Relaxed structures from a DFT study of an adlayer of C6H6 on Si-terminated hexagonal MoSi2(10-11)

They can include metastable forms and reference structures, such as a clean host or a free molecule. Learned potentials proposed many of the starting structures, and made any amorphous part.

A slab (C24H24Mo18Si42), relaxed in rev-vdW-DF2 with the first 27 atoms held:
108
Lattice="10.3614 0 0 -1.1248 10.3002 0 0 0 25" pbc="T T F"
Si 4.466 0.665 6
Si 9.451 2.389 6.018
Si 7.545 4.098 6
Si 2.169 5.822 6.018
Si 0.262 7.532 6
Si 5.248 9.255 6.018
Si 1.502 1.751 6.596
Si 4.58 5.184 6.596
Si 7.659 8.617 6.596
Si 7.383 1.099 7.139
Mo 5.476 2.832 7.148
Si 0.1 4.532 7.139
Mo 8.555 6.265 7.148
Si 3.179 7.965 7.139
Mo 1.273 9.699 7.148
Mo 9.818 0.487 7.717
Mo 2.536 3.92 7.717
Mo 5.614 7.354 7.717
Si 3.408 1.566 8.296
Mo 8.417 3.292 8.287
Si 6.487 4.999 8.296
Mo 1.134 6.726 8.287
Si -0.796 8.433 8.296
Mo 4.213 10.159 8.287
Si 0.491 2.657 8.839
Si 3.57 6.09 8.839
Si 6.649 9.524 8.839
Si 1.378 0.378 9.349
Si 6.385 2.13 9.419
Si 4.475 3.8 9.367
Si 9.419 5.538 9.427
Si 7.537 7.22 9.391
Si 2.156 8.97 9.412
Si 1.462 4.896 10.008
Si 8.755 1.476 10.063
Si 4.539 8.321 10.069
Si 4.276 0.78 10.526
Si 0.097 7.693 10.509
Mo 8.489 9.405 10.483
Mo 2.334 2.532 10.588
Mo 5.448 5.967 10.574
Si 7.35 4.227 10.748
Mo 6.696 0.169 11.075
Mo 9.787 3.619 11.1
Mo 2.522 7.053 11.168
Mo 1.031 9.937 11.548
Mo 5.226 2.988 11.584
Mo 8.436 6.528 11.713
Si 6.444 8.126 11.701
Si 0.254 1.267 11.846
Si 3.345 4.674 11.758
Si 0.454 5.847 12.183
Si 3.356 9.338 12.376
Si 7.55 2.287 12.532
Si 1.344 3.629 12.739
Si -0.714 8.529 12.7
Si 7.496 10.263 12.666
Si 3.402 1.577 12.832
Si 4.13 6.71 13.04
Si 5.553 4.869 13.105
H 8.565 4.516 13.544
C 8.238 5.54 13.833
H 5.56 8.272 14.303
C 3.565 9.136 14.309
C 6.815 5.503 14.397
H 5.95 10.063 14.438
C 8.063 0.23 14.522
C 7.895 1.767 14.511
H 6.53 6.567 14.523
H 1.76 1.098 14.582
C 2.516 1.903 14.62
C 1.799 3.261 14.563
H -0.227 6.467 14.628
C 4.528 7.982 14.551
H 1.348 9.348 14.563
H 3.973 10.104 14.679
H 6.904 2.065 14.916
C 9.159 6.047 14.899
H 0.778 3.154 14.977
C 2.244 8.867 14.964
H 2.098 5.388 15.15
H 9.038 3.519 15.238
C 8.962 2.435 15.294
C 2.46 4.368 15.31
C 7.722 9.907 15.609
H 7.65 8.822 15.731
C 3.408 1.722 15.787
C 6.737 4.874 15.767
C 4.471 7.419 15.924
H 3.715 0.706 16.043
H 5.898 4.232 16.04
C 2.148 8.088 16.064
C 9.757 1.774 16.172
C 8.869 5.928 16.226
C 3.39 4.114 16.257
H 5.361 6.935 16.332
C 9.671 0.344 16.382
C 3.823 2.762 16.544
H 1.177 7.951 16.549
C 3.331 7.487 16.646
C 7.708 5.176 16.656
H 0.108 2.341 16.779
H 3.804 4.936 16.837
H 9.581 6.29 16.972
H 9.152 10.178 17.162
H 4.479 2.586 17.4
H 7.67 4.796 17.68
H 3.282 7.073 17.655

A slab (C24H24Mo18Si42), relaxed in rev-vdW-DF2 with the first 27 atoms held:
108
Lattice="10.3614 0 0 -1.1248 10.3002 0 0 0 25" pbc="T T F"
Si 4.466 0.665 6
Si 9.451 2.389 6.018
Si 7.545 4.098 6
Si 2.169 5.822 6.018
Si 0.262 7.532 6
Si 5.248 9.255 6.018
Si 1.502 1.751 6.596
Si 4.58 5.184 6.596
Si 7.659 8.617 6.596
Si 7.383 1.099 7.139
Mo 5.476 2.832 7.148
Si 0.1 4.532 7.139
Mo 8.555 6.265 7.148
Si 3.179 7.965 7.139
Mo 1.273 9.699 7.148
Mo 9.818 0.487 7.717
Mo 2.536 3.92 7.717
Mo 5.614 7.354 7.717
Si 3.408 1.566 8.296
Mo 8.417 3.292 8.287
Si 6.487 4.999 8.296
Mo 1.134 6.726 8.287
Si -0.796 8.433 8.296
Mo 4.213 10.159 8.287
Si 0.491 2.657 8.839
Si 3.57 6.09 8.839
Si 6.649 9.524 8.839
Si 1.378 0.379 9.349
Si 6.385 2.129 9.419
Si 4.476 3.8 9.367
Si 9.419 5.538 9.427
Si 7.537 7.221 9.39
Si 2.157 8.97 9.413
Si 1.463 4.896 10.009
Si 8.755 1.476 10.064
Si 4.54 8.321 10.069
Si 4.276 0.78 10.526
Si 0.096 7.694 10.51
Mo 8.489 9.405 10.482
Mo 2.334 2.532 10.588
Mo 5.448 5.967 10.574
Si 7.35 4.228 10.747
Mo 6.697 0.169 11.076
Mo 9.787 3.62 11.099
Mo 2.522 7.053 11.168
Mo 1.031 9.937 11.548
Mo 5.226 2.988 11.584
Mo 8.436 6.528 11.711
Si 6.446 8.127 11.702
Si 0.254 1.268 11.847
Si 3.346 4.675 11.759
Si 0.454 5.848 12.183
Si 3.356 9.338 12.375
Si 7.552 2.288 12.531
Si 1.343 3.631 12.739
Si -0.718 8.531 12.7
Si 7.501 10.266 12.667
Si 3.4 1.577 12.832
Si 4.132 6.711 13.039
Si 5.553 4.869 13.105
H 8.564 4.516 13.543
C 8.238 5.541 13.832
H 5.562 8.274 14.305
C 3.566 9.137 14.308
C 6.815 5.505 14.395
H 5.952 10.066 14.439
C 8.064 0.234 14.525
C 7.895 1.771 14.511
H 6.531 6.569 14.52
H 1.757 1.1 14.58
C 2.514 1.904 14.62
C 1.799 3.263 14.562
H -0.226 6.467 14.625
C 4.529 7.983 14.55
H 1.35 9.351 14.562
H 3.975 10.106 14.677
H 6.903 2.069 14.914
C 9.16 6.047 14.897
H 0.777 3.157 14.976
C 2.245 8.869 14.963
H 9.035 3.526 15.235
H 2.1 5.389 15.15
C 8.96 2.442 15.294
C 2.462 4.368 15.31
C 7.722 9.915 15.614
H 7.651 8.829 15.737
C 3.405 1.721 15.787
C 6.736 4.879 15.767
C 4.471 7.42 15.923
H 3.711 0.705 16.042
H 5.895 4.24 16.042
C 2.148 8.089 16.062
C 9.754 1.783 16.175
C 8.871 5.929 16.224
C 3.391 4.113 16.257
H 5.361 6.935 16.331
C 9.668 0.354 16.387
C 3.821 2.76 16.544
H 1.176 7.952 16.547
C 3.33 7.487 16.644
C 7.708 5.179 16.655
H 0.103 2.353 16.781
H 3.806 4.934 16.837
H 9.584 6.291 16.97
H 9.148 10.19 17.169
H 4.479 2.583 17.399
H 7.67 4.801 17.68
H 3.28 7.073 17.653

A slab (C24H24Mo18Si42), relaxed in rev-vdW-DF2 with the first 27 atoms held:
108
Lattice="10.3614 0 0 -1.1248 10.3002 0 0 0 25" pbc="T T F"
Si 4.466 0.665 6
Si 9.451 2.389 6.018
Si 7.545 4.098 6
Si 2.169 5.822 6.018
Si 0.262 7.532 6
Si 5.248 9.255 6.018
Si 1.502 1.751 6.596
Si 4.58 5.184 6.596
Si 7.659 8.617 6.596
Si 7.383 1.099 7.139
Mo 5.476 2.832 7.148
Si 0.1 4.532 7.139
Mo 8.555 6.265 7.148
Si 3.179 7.965 7.139
Mo 1.273 9.699 7.148
Mo 9.818 0.487 7.717
Mo 2.536 3.92 7.717
Mo 5.614 7.354 7.717
Si 3.408 1.566 8.296
Mo 8.417 3.292 8.287
Si 6.487 4.999 8.296
Mo 1.134 6.726 8.287
Si -0.796 8.433 8.296
Mo 4.213 10.159 8.287
Si 0.491 2.657 8.839
Si 3.57 6.09 8.839
Si 6.649 9.524 8.839
Si 4.466 3.795 9.347
Si 1.389 0.36 9.384
Si 6.357 2.094 9.421
Si 9.436 5.558 9.395
Si 7.543 7.246 9.37
Si 2.156 8.968 9.435
Si 1.472 4.905 10.034
Si 4.568 8.334 10.03
Si 8.751 1.46 10.088
Si 4.289 0.831 10.537
Mo 5.415 5.976 10.474
Mo 2.333 2.539 10.562
Si 7.326 4.21 10.589
Si 0.061 7.715 10.634
Mo 8.525 9.42 10.566
Mo 9.755 3.617 11.071
Mo 6.736 0.178 11.179
Mo 2.522 7.02 11.151
Mo 5.222 3.053 11.568
Mo 8.288 6.426 11.572
Si 0.351 1.274 11.699
Mo 1.173 9.913 11.686
Si 3.408 4.723 11.768
Si 6.365 8.083 11.867
Si 0.296 5.779 12.188
Si 3.56 9.315 12.19
Si 7.555 2.435 12.374
Si 1.285 3.578 12.678
Si 6.239 5.101 12.801
Si 3.451 1.637 12.875
Si 4.526 6.857 12.862
Si 8.677 8.329 13.04
Si 7.297 10.194 13.007
H 1.234 7.716 13.375
C 1.037 8.759 13.748
H 9.975 1.481 14.183
C 7.989 2.365 14.292
C -0.366 8.758 14.355
C 8.954 1.189 14.469
C 1.653 3.296 14.54
H 8.456 3.347 14.525
H 3.016 9.423 14.635
H -0.606 9.805 14.623
H 1.862 1.13 14.664
C 2.502 2.026 14.669
H 5.874 2.797 14.843
C 2.042 8.958 14.844
H 1.825 5.494 14.894
H 0.645 3.148 14.992
C 6.742 2.183 15.095
C 2.264 4.523 15.145
H 6.311 7.642 15.391
H 7.4 5.418 15.62
C -0.482 7.915 15.6
C 8.952 0.556 15.815
C 3.391 2.013 15.844
H 8.924 7.456 15.868
C 3.273 4.44 16.039
C 6.685 1.335 16.148
C 1.821 8.483 16.096
H 9.844 0.031 16.162
H 3.747 1.037 16.18
C 6.194 7.068 16.314
C 6.807 5.82 16.446
C 0.585 7.803 16.422
C 3.767 3.15 16.473
H 3.688 5.348 16.483
C 7.853 0.605 16.594
H 5.768 1.26 16.733
H 2.594 8.574 16.863
H 4.446 3.115 17.326
H 0.514 7.23 17.349
H 4.949 8.556 17.253
C 5.425 7.579 17.36
H 7.845 0.117 17.57
C 6.658 5.087 17.625
H 7.138 4.111 17.72
C 5.265 6.843 18.536
C 5.886 5.599 18.67
H 4.658 7.241 19.352
H 5.764 5.026 19.591

A slab (C30H30Mo18Si42), relaxed in rev-vdW-DF2 with the first 27 atoms held:
120
Lattice="10.3614 0 0 -1.1248 10.3002 0 0 0 25" pbc="T T F"
Si 4.466 0.665 6
Si 9.451 2.389 6.018
Si 7.545 4.098 6
Si 2.169 5.822 6.018
Si 0.262 7.532 6
Si 5.248 9.255 6.018
Si 1.502 1.751 6.596
Si 4.58 5.184 6.596
Si 7.659 8.617 6.596
Si 7.383 1.099 7.139
Mo 5.476 2.832 7.148
Si 0.1 4.532 7.139
Mo 8.555 6.265 7.148
Si 3.179 7.965 7.139
Mo 1.273 9.699 7.148
Mo 9.818 0.487 7.717
Mo 2.536 3.92 7.717
Mo 5.614 7.354 7.717
Si 3.408 1.566 8.296
Mo 8.417 3.292 8.287
Si 6.487 4.999 8.296
Mo 1.134 6.726 8.287
Si -0.796 8.433 8.296
Mo 4.213 10.159 8.287
Si 0.491 2.657 8.839
Si 3.57 6.09 8.839
Si 6.649 9.524 8.839
Si 1.394 0.377 9.366
Si 6.342 2.099 9.434
Si 4.461 3.798 9.38
Si 9.448 5.553 9.408
Si 7.546 7.24 9.365
Si 2.165 8.982 9.437
Si 8.749 1.463 10.027
Si 1.487 4.9 10.079
Si 4.541 8.353 10.09
Mo 2.384 2.543 10.547
Mo 5.427 5.99 10.451
Mo 8.492 9.425 10.487
Si 7.326 4.271 10.577
Si 0.075 7.689 10.569
Si 4.26 0.791 10.725
Mo 6.727 0.175 11.125
Mo 9.744 3.643 11.085
Mo 2.52 7.028 11.199
Mo 8.345 6.487 11.602
Mo 0.985 9.898 11.581
Mo 5.338 3.074 11.68
Si 3.4 4.682 11.813
Si 6.493 8.17 11.776
Si 0.194 1.264 11.868
Si 7.744 2.385 12.16
Si 0.378 5.844 12.248
Si 3.279 9.181 12.485
Si 1.169 3.45 12.814
Si 6.381 5.156 12.791
Si 4.58 6.838 12.756
Si 9.347 8.569 12.826
Si 8.721 0.012 12.871
Si 2.536 1.541 13.027
H 5.413 1.115 13.571
C 5.165 2.171 13.832
C 3.73 2.244 14.353
H 3.43 3.32 14.383
C 3.566 8.838 14.489
H 7.123 2.953 14.637
C 4.465 7.614 14.63
H 9.192 5.246 14.761
C 6.119 2.596 14.901
H 5.506 7.864 14.873
H 1.495 9.479 14.906
H 4.02 9.76 14.888
C 2.181 8.631 14.955
C 3.941 6.454 15.371
H 7.282 6.671 15.4
C 1.718 7.431 15.398
H 4.645 5.653 15.619
C 2.617 6.333 15.652
H 0.667 7.33 15.675
C 3.55 1.717 15.752
C 8.813 5.212 15.787
H 8.501 8.915 15.982
H 9.803 1.093 16.063
H 2.593 1.291 16.065
H 2.239 5.434 16.146
C 7.728 6.012 16.149
C 5.813 2.476 16.22
H -0.115 3.738 16.436
C 4.555 1.886 16.639
C 9.4 4.365 16.728
C 10.304 0.485 16.823
C 9.083 9.393 16.775
H 6.545 2.773 16.976
H 3.543 8.967 17.283
H 5.676 10.264 17.316
C 7.223 5.97 17.449
H 4.431 1.578 17.681
H 6.379 6.602 17.734
H -0.738 7.526 17.714
C -0.642 8.613 17.743
C 0.678 1.095 17.843
H 0.764 2.182 17.885
C 8.898 4.319 18.032
C 4.282 8.791 18.068
C 5.473 9.521 18.092
C 7.811 5.121 18.391
C 1.326 0.315 18.804
H 9.348 3.65 18.77
C 0.103 9.223 18.753
H 3.105 7.255 19.021
C 4.031 7.834 19.053
C 6.405 9.305 19.11
H 7.338 9.872 19.125
H 7.419 5.087 19.409
H 0.609 8.613 19.504
H 1.91 0.793 19.593
C 4.963 7.615 20.069
C 6.148 8.355 20.1
H 4.767 6.866 20.838
H 6.879 8.184 20.893

A slab (C30H30Mo18Si42), relaxed in rev-vdW-DF2 with the first 27 atoms held:
120
Lattice="10.3614 0 0 -1.1248 10.3002 0 0 0 25" pbc="T T F"
Si 4.466 0.665 6
Si 9.451 2.389 6.018
Si 7.545 4.098 6
Si 2.169 5.822 6.018
Si 0.262 7.532 6
Si 5.248 9.255 6.018
Si 1.502 1.751 6.596
Si 4.58 5.184 6.596
Si 7.659 8.617 6.596
Si 7.383 1.099 7.139
Mo 5.476 2.832 7.148
Si 0.1 4.532 7.139
Mo 8.555 6.265 7.148
Si 3.179 7.965 7.139
Mo 1.273 9.699 7.148
Mo 9.818 0.487 7.717
Mo 2.536 3.92 7.717
Mo 5.614 7.354 7.717
Si 3.408 1.566 8.296
Mo 8.417 3.292 8.287
Si 6.487 4.999 8.296
Mo 1.134 6.726 8.287
Si -0.796 8.433 8.296
Mo 4.213 10.159 8.287
Si 0.491 2.657 8.839
Si 3.57 6.09 8.839
Si 6.649 9.524 8.839
Si 1.382 0.404 9.301
Si 4.463 3.791 9.336
Si 6.34 2.071 9.408
Si 9.454 5.557 9.402
Si 7.536 7.246 9.394
Si 2.172 8.949 9.391
Si 8.775 1.445 10.034
Si 4.562 8.35 10.134
Si 1.456 4.922 10.174
Si 7.366 4.26 10.429
Mo 2.329 2.563 10.508
Mo 5.46 5.953 10.535
Si 0.123 7.617 10.543
Si 4.209 0.841 10.665
Mo 8.467 9.377 10.658
Mo 9.719 3.654 11.046
Mo 6.684 0.263 11.228
Mo 2.584 7.065 11.247
Mo 0.929 9.816 11.444
Mo 5.253 3.093 11.552
Mo 8.378 6.457 11.589
Si 3.462 4.796 11.652
Si 0.383 1.396 11.906
Si 6.357 8.053 11.877
Si 7.688 2.534 12.102
Si 3.179 9.361 12.323
Si 0.425 5.734 12.387
Si 8.662 0.243 12.769
Si 6.846 4.806 12.83
Si -0.678 8.357 12.855
Si 2.832 2.795 13.06
Si 4.476 7.123 13.3
C 6.301 0.444 13.562
Si 2.128 0.607 13.6
H 5.948 1.48 13.676
C 4 9.866 13.969
H 5.098 3.827 14.161
C 0.833 4.927 14.166
H 2.978 4.912 14.349
C 7.607 0.307 14.396
C 2.169 4.171 14.366
H 9.025 4.46 14.379
C 5.855 4.6 14.455
H 4.452 0.171 14.618
C -0.338 4.181 14.728
C 5.212 5.949 14.706
C 4.335 8.577 14.68
C -0.622 8.915 14.736
H 7.913 1.284 14.825
H 0.909 5.876 14.753
H 1.527 8.915 14.765
H 8.916 9.659 14.823
H 6.077 6.631 14.903
C 0.714 9.637 15.032
H 3.433 8.228 15.217
H 8.845 6.978 15.445
H 7.379 3.365 15.541
C 6.467 9.594 15.462
C 5.476 8.691 15.614
C -0.194 3.28 15.724
C 2.227 3.433 15.665
C 6.568 4.087 15.664
C 9.48 7.824 15.732
C 4.409 5.893 15.986
H 3.219 3.211 16.07
H 3.465 6.434 16.098
H 9.291 2.799 16.168
H 7.278 9.615 16.197
C 1.111 2.99 16.283
H 5.514 8.014 16.471
C 0.871 9.95 16.488
H 2.616 0.497 16.788
C 6.116 4.409 16.897
C 4.904 5.194 17.032
C -0.408 7.934 16.994
H 1.174 2.403 17.201
H 5.211 0.427 17.258
C 0.353 9.105 17.407
H -0.629 7.157 17.73
H 6.59 3.994 17.789
H 7.569 0.508 18.008
H 4.371 5.181 17.986
C 5.485 1.048 18.115
C 6.815 1.095 18.535
H 3.474 1.763 18.467
H 0.529 9.273 18.472
C 4.517 1.794 18.791
C 7.178 1.887 19.625
C 4.878 2.586 19.882
H 8.219 1.922 19.953
C 6.209 2.634 20.299
H 4.119 3.168 20.408
H 6.492 3.254 21.152

A slab (C30H30Mo18Si42), relaxed in rev-vdW-DF2 with the first 27 atoms held:
120
Lattice="10.3614 0 0 -1.1248 10.3002 0 0 0 25" pbc="T T F"
Si 4.466 0.665 6
Si 9.451 2.389 6.018
Si 7.545 4.098 6
Si 2.169 5.822 6.018
Si 0.262 7.532 6
Si 5.248 9.255 6.018
Si 1.502 1.751 6.596
Si 4.58 5.184 6.596
Si 7.659 8.617 6.596
Si 7.383 1.099 7.139
Mo 5.476 2.832 7.148
Si 0.1 4.532 7.139
Mo 8.555 6.265 7.148
Si 3.179 7.965 7.139
Mo 1.273 9.699 7.148
Mo 9.818 0.487 7.717
Mo 2.536 3.92 7.717
Mo 5.614 7.354 7.717
Si 3.408 1.566 8.296
Mo 8.417 3.292 8.287
Si 6.487 4.999 8.296
Mo 1.134 6.726 8.287
Si -0.796 8.433 8.296
Mo 4.213 10.159 8.287
Si 0.491 2.657 8.839
Si 3.57 6.09 8.839
Si 6.649 9.524 8.839
Si 7.569 7.227 9.323
Si 1.385 0.376 9.389
Si 6.355 2.087 9.419
Si 4.442 3.784 9.406
Si 9.474 5.554 9.37
Si 2.128 8.968 9.423
Si 4.51 8.357 10.038
Si 8.771 1.458 10.081
Si 1.49 4.904 10.067
Si 7.31 4.205 10.53
Mo 5.432 5.999 10.462
Mo 8.557 9.407 10.538
Si 4.316 0.767 10.615
Mo 2.317 2.513 10.61
Si 0.102 7.644 10.63
Mo 9.739 3.693 11.032
Mo 6.75 0.174 11.106
Mo 2.58 7.047 11.132
Mo 8.338 6.4 11.513
Si 6.413 8.044 11.566
Mo 1.071 9.9 11.601
Mo 5.255 3.057 11.697
Si 0.162 1.223 11.897
Si 3.3 4.677 11.884
Si 7.672 2.446 12.274
Si 0.394 5.897 12.428
Si 3.353 9.2 12.421
Si 1.203 3.582 12.736
Si 6.429 5.105 12.702
Si 3.333 1.512 12.785
Si 4.549 6.729 12.766
Si 8.918 8.301 12.913
Si 7.257 9.881 12.862
H 0.928 8.77 13.673
C 9.891 1.56 13.827
H 5.102 9.721 13.998
C 8.486 2.156 14.084
C 0.041 8.225 14.143
C 5.025 2.963 14.216
H 2.985 3.341 14.199
C 0.366 6.713 14.203
C 4.187 9.121 14.189
C 0.663 2.471 14.295
H 9.988 0.623 14.407
H 7.785 1.355 14.413
H 5.778 2.166 14.351
C 3.62 2.443 14.439
C 4.64 7.678 14.424
H 1.515 1.84 14.558
H -0.561 6.229 14.594
H 3.756 7.158 14.865
C 8.379 3.242 15.031
H 5.947 4.883 14.999
H 2.183 5.644 14.989
C 5.232 4.074 15.192
C 1.465 6.447 15.182
C 0.39 3.462 15.318
H 7.38 3.484 15.391
H 6.556 6.966 15.424
C 5.71 7.657 15.477
C -0.133 8.775 15.527
C 3.644 9.62 15.489
H 2.76 10.248 15.526
C 9.467 3.888 15.603
H -0.791 9.633 15.698
C 3.299 2.126 15.871
H 1.239 3.86 15.877
H 2.636 1.304 16.155
H 9.308 4.675 16.343
C 1.516 7.163 16.328
C 4.606 4.09 16.4
C 5.523 8.472 16.544
C 0.577 8.247 16.553
C 4.345 9.326 16.611
C 3.768 2.983 16.808
H 4.805 4.908 17.098
H 2.277 6.954 17.085
H 6.228 8.458 17.379
H 9.038 6.516 17.643
H 0.489 8.675 17.555
H 4.038 9.738 17.577
H 3.516 2.855 17.864
H 7.472 4.58 17.901
C 8.25 6.536 18.399
C 7.374 5.459 18.541
H 8.796 8.502 19.104
C 8.114 7.657 19.22
C 6.362 5.505 19.502
H 5.677 4.662 19.612
C 7.103 7.703 20.182
C 6.225 6.627 20.322
H 6.997 8.581 20.821
H 5.434 6.662 21.072

A slab (C30H30Mo18Si42), relaxed in rev-vdW-DF2 with the first 27 atoms held:
120
Lattice="10.3614 0 0 -1.1248 10.3002 0 0 0 25" pbc="T T F"
Si 4.466 0.665 6
Si 9.451 2.389 6.018
Si 7.545 4.098 6
Si 2.169 5.822 6.018
Si 0.262 7.532 6
Si 5.248 9.255 6.018
Si 1.502 1.751 6.596
Si 4.58 5.184 6.596
Si 7.659 8.617 6.596
Si 7.383 1.099 7.139
Mo 5.476 2.832 7.148
Si 0.1 4.532 7.139
Mo 8.555 6.265 7.148
Si 3.179 7.965 7.139
Mo 1.273 9.699 7.148
Mo 9.818 0.487 7.717
Mo 2.536 3.92 7.717
Mo 5.614 7.354 7.717
Si 3.408 1.566 8.296
Mo 8.417 3.292 8.287
Si 6.487 4.999 8.296
Mo 1.134 6.726 8.287
Si -0.796 8.433 8.296
Mo 4.213 10.159 8.287
Si 0.491 2.657 8.839
Si 3.57 6.09 8.839
Si 6.649 9.524 8.839
Si 7.563 7.23 9.316
Si 1.395 0.373 9.36
Si 6.346 2.083 9.432
Si 4.453 3.799 9.386
Si 9.466 5.551 9.374
Si 2.141 8.956 9.415
Si 8.759 1.464 10.095
Si 1.484 4.915 10.06
Si 4.526 8.357 10.058
Mo 5.428 6.005 10.449
Si 4.337 0.763 10.622
Mo 2.283 2.514 10.614
Si 7.298 4.188 10.563
Si 0.095 7.638 10.646
Mo 8.578 9.419 10.568
Mo 9.741 3.679 11.034
Mo 6.779 0.143 11.123
Mo 2.578 7.043 11.144
Mo 8.3 6.4 11.493
Mo 1.093 9.891 11.534
Si 6.438 8.082 11.636
Mo 5.234 3.051 11.667
Si 0.256 1.297 11.832
Si 3.312 4.683 11.877
Si 7.626 2.432 12.347
Si 0.33 5.891 12.427
Si 3.342 9.198 12.421
Si 3.242 1.551 12.743
Si 6.354 5.121 12.724
Si 1.214 3.625 12.753
Si 4.545 6.723 12.798
Si 7.338 10.038 12.947
Si 8.714 8.207 13.045
H 0.723 8.705 13.7
C 0.13 1.344 13.822
H 5.087 9.759 13.987
C 5.01 2.73 14.118
H 0.811 0.546 14.165
C 9.069 1.005 14.247
H 5.604 1.805 14.167
C 8.129 2.209 14.232
H 3.05 3.396 14.202
C 0.292 6.624 14.233
C -0.099 8.115 14.221
C 4.168 9.16 14.186
C 0.641 2.691 14.349
C 3.56 2.421 14.402
C 4.621 7.721 14.43
H -0.608 6.076 14.603
H 7.197 1.893 14.722
H 6.318 4.378 14.937
H 3.728 7.2 14.858
H 1.48 2.546 15.03
C 8.698 3.352 14.986
H 2.117 5.539 14.987
C -0.34 3.529 15.071
C 5.464 3.722 15.13
C 1.412 6.355 15.188
H 9.055 0.548 15.256
H 6.479 6.952 15.479
C 5.674 7.692 15.495
C 3.615 9.663 15.478
H 2.714 10.267 15.512
H 8.035 3.989 15.572
C -0.229 8.64 15.619
H 0.077 4.308 15.714
C 3.258 2.094 15.838
H -0.906 9.474 15.828
H 2.526 1.334 16.128
C 1.491 7.063 16.337
C 4.899 3.797 16.365
C 5.502 8.543 16.54
C 0.537 8.125 16.609
C 4.328 9.4 16.599
C 3.896 2.836 16.773
H 5.285 4.514 17.093
H 2.267 6.844 17.075
H 6.201 8.535 17.38
H 9.725 5.551 17.473
H 0.47 8.531 17.622
H 4.024 9.825 17.56
H 3.685 2.702 17.837
H 8.068 7.299 18.029
C 8.847 5.292 18.069
H 9.38 3.208 18.247
C 7.913 6.279 18.386
C 8.658 3.982 18.513
C 6.791 5.959 19.154
C 7.538 3.662 19.282
H 6.056 6.728 19.397
H 7.387 2.637 19.626
C 6.606 4.651 19.605
H 5.73 4.399 20.205

A slab (C30H30Mo18Si42), relaxed in rev-vdW-DF2 with the first 27 atoms held:
120
Lattice="10.3614 0 0 -1.1248 10.3002 0 0 0 25" pbc="T T F"
Si 4.466 0.665 6
Si 9.451 2.389 6.018
Si 7.545 4.098 6
Si 2.169 5.822 6.018
Si 0.262 7.532 6
Si 5.248 9.255 6.018
Si 1.502 1.751 6.596
Si 4.58 5.184 6.596
Si 7.659 8.617 6.596
Si 7.383 1.099 7.139
Mo 5.476 2.832 7.148
Si 0.1 4.532 7.139
Mo 8.555 6.265 7.148
Si 3.179 7.965 7.139
Mo 1.273 9.699 7.148
Mo 9.818 0.487 7.717
Mo 2.536 3.92 7.717
Mo 5.614 7.354 7.717
Si 3.408 1.566 8.296
Mo 8.417 3.292 8.287
Si 6.487 4.999 8.296
Mo 1.134 6.726 8.287
Si -0.796 8.433 8.296
Mo 4.213 10.159 8.287
Si 0.491 2.657 8.839
Si 3.57 6.09 8.839
Si 6.649 9.524 8.839
Si 1.382 0.375 9.344
Si 6.371 2.078 9.419
Si 4.476 3.782 9.421
Si 9.45 5.554 9.42
Si 7.522 7.231 9.376
Si 2.16 8.964 9.405
Si 1.491 4.878 10.023
Si 8.757 1.461 10.067
Si 4.569 8.336 10.057
Si 4.284 0.758 10.533
Si 0.063 7.723 10.539
Mo 8.476 9.413 10.473
Mo 2.374 2.52 10.559
Si 7.37 4.236 10.57
Mo 5.428 5.963 10.605
Mo 9.788 3.624 11.112
Mo 2.506 7.048 11.143
Mo 6.688 0.194 11.156
Mo 1.004 9.895 11.531
Mo 5.257 3.034 11.748
Mo 8.419 6.485 11.673
Si 0.278 1.25 11.798
Si 3.348 4.688 11.761
Si 6.537 8.193 11.822
Si 0.448 5.914 12.146
Si 7.71 2.358 12.245
Si 3.263 9.249 12.435
Si 1.337 3.63 12.711
Si 4.527 7.056 12.734
Si 8.755 0.034 12.843
Si 3.352 1.38 12.755
Si 6.436 5.016 12.776
Si 9.369 8.656 12.821
H 8.947 4.688 13.794
C 8.573 5.727 13.933
C 4.524 3.149 14.124
H 5.501 2.666 14.339
H 2.43 2.755 14.322
C 3.488 8.948 14.338
C 3.414 2.165 14.449
H 3.016 6.886 14.427
C 7.144 5.603 14.459
C 3.958 7.49 14.51
H 6.732 6.631 14.575
H 4.63 5.316 14.688
H 0 6.92 14.68
H 4.295 9.622 14.694
H 0.051 1.373 14.79
H 1.39 9.581 14.906
C 4.295 4.327 14.989
C 9.448 6.381 14.96
C 2.289 9.054 15.24
H 7.304 0.778 15.573
H -0.073 3.695 15.679
C 7.147 4.911 15.792
H 7.355 8.898 15.815
C 0.197 1.56 15.858
C 3.392 1.806 15.888
C 4.433 7.326 15.923
H 6.381 4.192 16.079
H 3.139 0.811 16.236
H 5.338 6.782 16.193
C 3.811 4.156 16.254
C 9.18 6.178 16.277
H -0.632 9.774 16.321
C 0.123 2.859 16.354
C 7.326 0.272 16.544
C 2.384 8.506 16.476
C 0.452 0.492 16.718
C 8.115 5.274 16.667
C 6.866 9.354 16.68
C 3.57 2.831 16.76
H 3.692 5.019 16.91
C 3.605 7.825 16.873
H -0.522 6.6 17.042
H 1.566 8.611 17.195
H 6.173 1.804 17.533
C 6.702 0.855 17.646
C 0.31 3.092 17.717
H 8.131 4.84 17.67
H 3.484 2.664 17.835
H 3.842 7.71 17.933
C 6.919 8.722 17.923
H 7.441 7.768 18.024
C 0.629 0.722 18.082
H 0.264 4.111 18.107
C 0.56 2.025 18.581
H -0.316 10.186 18.761
C 6.747 0.22 18.889
C 6.297 9.305 19.028
H 0.699 2.207 19.649
H 6.259 0.676 19.753
H 6.338 8.812 20.002
